Relaxed crystal structures

BiHg2I2 (P-1), relaxed in r2SCAN+rVV10:
{"group": "P-1", "cell": {"a": 7.286, "b": 7.664, "c": 7.812, "alpha": 76.73, "beta": 62.45, "gamma": 69.17}, "sites": [["Bi", "2i", 0.2273, 0.419, 0.4884], ["Hg", "2i", 0.1355, 0.082, 0.6755], ["Hg", "2i", 0.3671, 0.2993, 0.1267], ["I", "2i", 0.1083, 0.729, 0.8724], ["I", "2i", 0.4021, 0.8251, 0.2455]]}

BiHg2I2 (P21/c), relaxed in r2SCAN+rVV10:
{"group": "P2_1/c", "cell": {"a": 8.673, "b": 11.4, "c": 8.775, "beta": 120.36}, "sites": [["Bi", "4e", 0.9421, 0.1102, 1.0523], ["Hg", "4e", 0.1352, 0.2754, 0.4186], ["Hg", "4e", 0.4141, 0.9272, 0.1979], ["I", "4e", 0.2401, 0.5077, 0.1881], ["I", "4e", 0.4422, 0.186, 0.4246]]}

Hg2AsI2 (P21/c), no spin, relaxed in r2SCAN+rVV10:
{"group": "P2_1/c", "cell": {"a": 8.49, "b": 10.057, "c": 8.477, "beta": 120.79}, "sites": [["As", "4e", 0.9226, 0.1078, 0.9765], ["Hg", "4e", -0.0096, 0.229, 0.2765], ["Hg", "4e", 0.4132, 0.9586, 0.2007], ["I", "4e", 0.2353, 0.5406, 0.0442], ["I", "4e", 0.404, 0.2931, 0.4671]]}
